Relaxed structures from a DFT study of As substituting for Si at the coincidence interface of C54 TiSi2(001) with Ti-terminated TiN(111)

They can include metastable forms and reference structures, such as a clean host or a free molecule. Learned potentials proposed many of the starting structures, and made any amorphous part.

A slab (AsN57Si83Ti118, net moment 9.8 μB), relaxed in r2SCAN with the first 59 atoms held:
259
Lattice="11.873 4.1324 0 2.3153 12.3972 0 0 0 33.44" pbc="T T F"
N 5.993 2.881 12.629
N 10.833 10.036 12.637
N 9.554 12.662 12.638
N 11.152 15.067 12.637
N 1.489 0.721 12.671
N 3.136 3.07 12.661
N 10.489 5.062 12.72
N 7.623 5.269 12.656
N 4.684 5.479 12.679
N 1.853 5.725 12.714
N 12.097 7.457 12.729
N 9.222 7.666 12.7
N 6.315 7.886 12.724
N 3.45 8.088 12.681
N 7.937 10.29 12.687
N 5.061 10.464 12.736
N 2.166 10.709 12.698
N 12.441 12.46 12.67
N 6.671 12.865 12.661
Ti 6.109 4.567 13.722
Ti 10.93 11.698 13.731
Ti 4.564 2.109 13.843
Ti 7.717 6.919 13.849
Ti 9.324 9.356 13.83
Ti 5.141 12.143 13.834
Ti 1.655 2.391 13.873
Ti 8.968 4.285 13.901
Ti 3.227 4.673 13.916
Ti 4.81 7.104 13.888
Ti 1.941 7.447 13.91
Ti 12.232 9.164 13.885
Ti 3.497 9.743 13.884
Ti 8.077 11.992 13.892
Ti 2.341 12.381 13.874
Ti 12.467 14.15 13.855
Ti 9.672 14.332 13.866
Ti 10.572 6.721 13.986
Ti 6.492 9.552 13.988
Si 6.182 6.657 16.047
Si 10.833 9.557 16.049
Si 13.532 13.508 16.039
Si 8.488 13.602 16.032
Si 1.203 1.204 16.094
Si 3.486 2.709 16.054
Si 8.522 5.519 16.061
Si 8.543 10.79 16.062
Si 3.856 11.013 16.078
Si 10.798 15.091 16.07
Ti 6.071 3.892 16.218
Si 3.765 5.577 16.19
Si 1.316 6.602 16.196
Ti 10.915 12.4 16.217
Ti 1.279 3.96 16.28
Ti 10.782 3.991 16.3
Ti 3.899 8.213 16.301
Ti 8.494 8.15 16.286
Ti 6.212 12.269 16.264
Si 6.184 9.599 16.443
Si 10.831 6.714 16.457
Ti 4.488 2.155 6.504
Ti 1.608 2.373 6.51
Ti 8.991 4.333 6.506
Ti 6.106 4.551 6.503
Ti 3.222 4.767 6.507
Ti 10.603 6.722 6.513
Ti 7.722 6.941 6.51
Ti 4.84 7.161 6.512
Ti 1.958 7.377 6.51
Ti 12.215 9.114 6.511
Ti 9.335 9.328 6.511
Ti 6.455 9.549 6.514
Ti 3.575 9.77 6.515
Ti 10.95 11.723 6.502
Ti 8.069 11.939 6.505
Ti 5.189 12.158 6.512
Ti 2.312 12.38 6.511
Ti 12.569 14.12 6.505
Ti 9.687 14.336 6.499
N 2.988 1.429 7.669
N 7.487 3.607 7.662
N 4.602 3.824 7.662
N 1.723 4.041 7.671
N 11.983 5.781 7.675
N 9.105 5.998 7.674
N 6.219 6.217 7.67
N 3.337 6.436 7.67
N 10.717 8.386 7.674
N 7.835 8.604 7.674
N 4.955 8.823 7.676
N 2.077 9.044 7.672
N 12.332 10.782 7.669
N 9.449 10.995 7.667
N 6.569 11.213 7.671
N 3.691 11.435 7.677
N 11.066 13.393 7.661
N 8.183 13.608 7.662
N 12.685 15.787 7.67
Ti 1.488 0.704 8.904
Ti 5.984 2.88 8.884
Ti 3.102 3.097 8.897
Ti 10.485 5.057 8.91
Ti 7.602 5.276 8.893
Ti 4.717 5.49 8.892
Ti 1.841 5.707 8.904
Ti 12.099 7.447 8.909
Ti 9.216 7.665 8.908
Ti 6.334 7.882 8.91
Ti 3.455 8.1 8.91
Ti 10.832 10.054 8.895
Ti 7.947 10.27 8.903
Ti 5.069 10.488 8.909
Ti 2.19 10.711 8.903
Ti 12.447 12.45 8.89
Ti 9.564 12.664 8.885
Ti 6.682 12.879 8.895
Ti 11.183 15.062 8.893
N 4.486 2.15 10.164
N 1.604 2.374 10.187
N 8.989 4.336 10.173
N 6.1 4.553 10.16
N 3.214 4.766 10.177
N 10.604 6.72 10.19
N 7.723 6.94 10.186
N 4.831 7.161 10.185
N 1.955 7.378 10.178
N 12.216 9.111 10.184
N 9.33 9.321 10.183
N 6.448 9.542 10.194
N 3.571 9.765 10.191
N 10.947 11.72 10.165
N 8.058 11.936 10.171
N 5.184 12.152 10.183
N 12.565 14.125 10.172
N 9.678 14.332 10.156
N 14.18 16.515 10.19
Ti 7.493 3.609 11.425
Ti 4.593 3.827 11.432
Ti 6.208 6.224 11.443
Ti 12.336 10.777 11.444
Ti 9.438 10.984 11.431
Ti 11.062 13.397 11.428
Ti 8.186 13.605 11.437
Ti 2.983 1.427 11.451
Ti 1.724 4.044 11.482
Ti 11.985 5.787 11.489
Ti 9.107 5.997 11.475
Ti 3.337 6.426 11.472
Ti 10.722 8.378 11.472
Ti 7.82 8.6 11.484
Ti 4.952 8.828 11.498
Ti 2.057 9.044 11.457
Ti 6.563 11.204 11.478
Ti 3.681 11.436 11.461
Ti 12.684 15.79 11.474
Ti 4.929 1.94 18.229
Ti 12.067 14.342 18.244
Si 7.366 3.34 18.292
Si 2.594 3.362 18.335
Si 4.876 4.688 18.306
Ti 7.315 6.074 18.319
Si 2.537 8.795 18.339
Ti 9.694 10.209 18.317
Si 2.575 11.588 18.325
Si 12.123 11.604 18.317
Si 9.62 12.945 18.291
Si 4.856 12.962 18.297
Si 9.642 4.722 18.389
Ti 2.561 6.077 18.387
Ti 12.093 6.059 18.426
Si 4.997 7.458 18.399
Si 9.69 7.477 18.434
Si 7.315 8.813 18.421
Si 12.011 8.822 18.403
Ti 4.898 10.228 18.401
Si 7.354 11.554 18.36
Si 4.992 3.318 20.42
Si 7.25 12.96 20.432
Ti 9.66 14.336 20.445
Si 0.158 0.519 20.508
Ti 2.564 1.948 20.463
Si 2.524 4.685 20.496
Si 7.285 4.659 20.466
Ti 4.935 6.055 20.488
Ti 9.689 6.071 20.533
Si 7.344 7.447 20.507
Si 2.588 7.471 20.498
Si 12.089 7.479 20.519
Si 4.902 8.811 20.497
Si 9.653 8.844 20.526
Ti 2.545 10.204 20.482
Ti 7.316 10.213 20.518
Ti 12.058 10.235 20.516
Si 4.95 11.631 20.485
Si 9.732 11.622 20.47
Si 11.994 12.966 20.458
Si 12.062 15.719 20.466
Si 1.367 2.626 22.63
Si 6.122 2.602 22.572
Ti 3.784 4.009 22.584
Ti 8.507 3.999 22.624
Si 1.413 5.386 22.636
Si 6.176 5.401 22.58
Si 10.938 5.386 22.627
Si 3.708 6.754 22.608
Si 8.478 6.778 22.647
Ti 6.121 8.146 22.612
Ti 10.88 8.15 22.638
Si 3.754 9.515 22.609
Si 6.056 10.886 22.582
Ti 3.724 12.274 22.61
Ti 8.46 12.26 22.589
Ti 13.222 12.277 22.611
Si 6.118 13.663 22.555
Si 10.873 13.662 22.634
Si 13.173 15.01 22.613
Si 8.532 9.544 22.671
Si 10.815 10.911 22.656
Si 1.467 1.242 24.746
Si 3.803 2.585 24.69
Ti 6.136 4.034 24.701
Si 3.822 5.383 24.725
Si 6.118 6.748 24.723
Si 10.913 6.73 24.744
Si 6.091 9.553 24.71
Si 3.69 10.884 24.721
Ti 6.092 12.276 24.687
Si 8.493 13.686 24.671
Si 13.211 13.666 24.749
Ti 1.421 4.002 24.828
Ti 10.894 4.006 24.786
Si 8.562 5.419 24.753
Si 1.339 6.766 24.751
Ti 3.718 8.134 24.779
Ti 8.515 8.146 24.832
Si 10.886 9.536 24.775
Si 8.403 10.934 24.829
Si 10.754 15.022 24.802
Ti 10.834 12.284 24.877
Ti 5.08 1.926 26.813
Si 2.857 3.222 26.842
Ti 2.63 6.039 26.821
Si 5.081 7.43 26.824
Si 7.135 9.032 26.827
Si 2.682 11.581 26.841
Si 9.51 4.658 26.904
Si 4.976 4.752 26.899
Ti 12.18 6.054 26.858
Ti 7.374 6.2 26.868
Si 9.915 7.274 26.885
Si 2.422 8.926 26.871
Si 11.912 8.851 26.893
Ti 4.856 10.172 26.863
Ti 9.618 10.152 26.877
Si 4.932 12.911 26.876
Ti 11.988 14.376 26.87
Si 12.322 11.459 26.987
Si 7.118 11.672 26.992
Si 7.155 3.59 27.065
As 10.319 12.527 27.577

A slab (N57Si84Ti118, net moment 9 μB), relaxed in r2SCAN with the first 59 atoms held:
259
Lattice="11.873 4.1324 0 2.3153 12.3972 0 0 0 33.44" pbc="T T F"
N 5.993 2.881 12.629
N 10.833 10.036 12.637
N 9.554 12.662 12.638
N 11.152 15.067 12.637
N 1.489 0.721 12.671
N 3.136 3.07 12.661
N 10.489 5.062 12.72
N 7.623 5.269 12.656
N 4.684 5.479 12.679
N 1.853 5.725 12.714
N 12.097 7.457 12.729
N 9.222 7.666 12.7
N 6.315 7.886 12.724
N 3.45 8.088 12.681
N 7.937 10.29 12.687
N 5.061 10.464 12.736
N 2.166 10.709 12.698
N 12.441 12.46 12.67
N 6.671 12.865 12.661
Ti 6.109 4.567 13.722
Ti 10.93 11.698 13.731
Ti 4.564 2.109 13.843
Ti 7.717 6.919 13.849
Ti 9.324 9.356 13.83
Ti 5.141 12.143 13.834
Ti 1.655 2.391 13.873
Ti 8.968 4.285 13.901
Ti 3.227 4.673 13.916
Ti 4.81 7.104 13.888
Ti 1.941 7.447 13.91
Ti 12.232 9.164 13.885
Ti 3.497 9.743 13.884
Ti 8.077 11.992 13.892
Ti 2.341 12.381 13.874
Ti 12.467 14.15 13.855
Ti 9.672 14.332 13.866
Ti 10.572 6.721 13.986
Ti 6.492 9.552 13.988
Si 6.182 6.657 16.047
Si 10.833 9.557 16.049
Si 13.532 13.508 16.039
Si 8.488 13.602 16.032
Si 1.203 1.204 16.094
Si 3.486 2.709 16.054
Si 8.522 5.519 16.061
Si 8.543 10.79 16.062
Si 3.856 11.013 16.078
Si 10.798 15.091 16.07
Ti 6.071 3.892 16.218
Si 3.765 5.577 16.19
Si 1.316 6.602 16.196
Ti 10.915 12.4 16.217
Ti 1.279 3.96 16.28
Ti 10.782 3.991 16.3
Ti 3.899 8.213 16.301
Ti 8.494 8.15 16.286
Ti 6.212 12.269 16.264
Si 6.184 9.599 16.443
Si 10.831 6.714 16.457
Ti 4.488 2.155 6.504
Ti 1.608 2.373 6.511
Ti 8.991 4.333 6.507
Ti 6.106 4.551 6.503
Ti 3.222 4.767 6.507
Ti 10.603 6.722 6.513
Ti 7.722 6.941 6.51
Ti 4.84 7.161 6.512
Ti 1.958 7.377 6.51
Ti 12.215 9.114 6.511
Ti 9.335 9.328 6.511
Ti 6.455 9.548 6.514
Ti 3.575 9.77 6.515
Ti 10.95 11.723 6.502
Ti 8.069 11.939 6.505
Ti 5.189 12.158 6.512
Ti 2.312 12.38 6.511
Ti 12.569 14.12 6.505
Ti 9.687 14.336 6.499
N 2.988 1.429 7.669
N 7.487 3.607 7.662
N 4.602 3.824 7.663
N 1.723 4.041 7.671
N 11.983 5.781 7.675
N 9.105 5.998 7.674
N 6.219 6.217 7.67
N 3.337 6.436 7.67
N 10.717 8.386 7.674
N 7.835 8.604 7.674
N 4.955 8.823 7.676
N 2.077 9.044 7.673
N 12.332 10.782 7.669
N 9.449 10.995 7.667
N 6.569 11.213 7.671
N 3.691 11.435 7.677
N 11.066 13.393 7.661
N 8.183 13.608 7.662
N 12.685 15.787 7.67
Ti 1.488 0.704 8.904
Ti 5.984 2.88 8.884
Ti 3.102 3.097 8.897
Ti 10.485 5.057 8.91
Ti 7.602 5.276 8.893
Ti 4.717 5.49 8.892
Ti 1.841 5.707 8.904
Ti 12.099 7.447 8.909
Ti 9.216 7.665 8.908
Ti 6.334 7.882 8.91
Ti 3.455 8.1 8.91
Ti 10.832 10.054 8.895
Ti 7.947 10.27 8.903
Ti 5.069 10.488 8.909
Ti 2.19 10.711 8.903
Ti 12.447 12.45 8.89
Ti 9.564 12.664 8.885
Ti 6.682 12.879 8.895
Ti 11.183 15.062 8.893
N 4.486 2.15 10.164
N 1.604 2.374 10.188
N 8.989 4.336 10.173
N 6.1 4.553 10.16
N 3.214 4.766 10.177
N 10.604 6.72 10.19
N 7.723 6.94 10.186
N 4.831 7.16 10.185
N 1.955 7.378 10.178
N 12.216 9.111 10.184
N 9.33 9.321 10.183
N 6.448 9.542 10.194
N 3.571 9.766 10.191
N 10.947 11.72 10.165
N 8.058 11.936 10.171
N 5.184 12.152 10.183
N 12.565 14.125 10.173
N 9.678 14.332 10.156
N 14.18 16.515 10.19
Ti 7.493 3.609 11.425
Ti 4.593 3.826 11.432
Ti 6.208 6.224 11.443
Ti 12.336 10.777 11.444
Ti 9.438 10.984 11.431
Ti 11.062 13.397 11.428
Ti 8.186 13.605 11.437
Ti 2.983 1.427 11.451
Ti 1.724 4.044 11.482
Ti 11.985 5.787 11.489
Ti 9.107 5.997 11.475
Ti 3.337 6.426 11.472
Ti 10.722 8.378 11.473
Ti 7.82 8.6 11.484
Ti 4.952 8.828 11.498
Ti 2.057 9.044 11.457
Ti 6.563 11.204 11.478
Ti 3.681 11.436 11.461
Ti 12.684 15.79 11.474
Ti 4.929 1.94 18.234
Ti 12.066 14.341 18.238
Si 7.366 3.343 18.29
Si 2.593 3.357 18.335
Si 4.877 4.691 18.306
Ti 7.314 6.076 18.318
Si 2.537 8.793 18.339
Ti 9.692 10.207 18.315
Si 2.575 11.586 18.325
Si 12.119 11.601 18.311
Si 9.618 12.945 18.287
Si 4.857 12.961 18.302
Si 9.643 4.725 18.382
Ti 2.56 6.075 18.39
Ti 12.093 6.056 18.425
Si 4.996 7.46 18.405
Si 9.688 7.475 18.43
Si 7.313 8.812 18.423
Si 12.011 8.817 18.397
Ti 4.899 10.227 18.409
Si 7.353 11.554 18.359
Si 4.987 3.321 20.425
Si 7.246 12.956 20.434
Si 12.003 12.963 20.442
Ti 9.658 14.337 20.438
Si 12.063 15.718 20.447
Si 0.166 0.518 20.508
Ti 2.568 1.946 20.472
Si 2.532 4.681 20.499
Si 7.276 4.664 20.461
Ti 4.932 6.056 20.495
Ti 9.684 6.072 20.526
Si 7.34 7.447 20.514
Si 2.592 7.468 20.505
Si 12.091 7.478 20.513
Si 4.901 8.807 20.512
Si 9.653 8.84 20.518
Ti 2.554 10.199 20.483
Ti 7.31 10.213 20.518
Ti 12.061 10.23 20.498
Si 4.954 11.631 20.5
Si 9.724 11.621 20.462
Si 1.365 2.627 22.635
Si 6.119 2.621 22.556
Ti 3.78 4.009 22.598
Ti 8.524 4.011 22.596
Si 1.416 5.39 22.618
Si 6.181 5.405 22.582
Si 10.936 5.401 22.604
Si 3.712 6.759 22.634
Ti 6.12 8.14 22.631
Ti 10.879 8.148 22.632
Si 3.756 9.517 22.647
Si 6.054 10.875 22.598
Si 10.812 10.893 22.607
Ti 3.718 12.27 22.631
Ti 8.462 12.269 22.589
Ti 13.22 12.273 22.606
Si 6.124 13.656 22.571
Si 10.874 13.658 22.596
Si 13.181 15.015 22.577
Si 8.477 6.767 22.659
Si 8.524 9.525 22.653
Si 3.762 2.592 24.712
Ti 6.157 4.013 24.702
Ti 10.898 4.005 24.715
Si 6.15 6.73 24.738
Si 10.91 6.728 24.743
Si 1.351 6.752 24.74
Si 6.087 9.549 24.744
Si 10.881 9.544 24.749
Ti 6.077 12.268 24.714
Si 8.481 13.69 24.704
Si 13.2 13.684 24.718
Si 10.777 15.018 24.739
Si 1.457 1.264 24.771
Ti 1.398 4.021 24.809
Si 3.822 5.373 24.752
Si 8.586 5.377 24.761
Ti 3.731 8.13 24.84
Si 3.652 10.895 24.774
Si 8.41 10.914 24.757
Ti 10.839 12.269 24.787
Ti 8.505 8.15 24.852
Si 2.769 3.296 26.835
Ti 2.611 6.073 26.832
Ti 9.616 10.215 26.843
Si 9.483 12.974 26.825
Ti 4.97 1.945 26.891
Si 7.315 3.388 26.88
Si 9.77 4.622 26.924
Si 5.006 4.655 26.911
Ti 7.412 6.09 26.868
Ti 12.161 6.088 26.894
Si 5.131 7.316 26.881
Si 9.899 7.331 26.878
Si 11.897 8.918 26.897
Si 2.335 8.954 26.858
Si 7.097 8.951 26.884
Ti 4.824 10.188 26.879
Si 12.197 11.519 26.891
Si 7.232 11.631 26.918
Si 2.452 11.656 26.934
Si 4.939 12.89 26.907
Ti 11.944 14.322 26.872
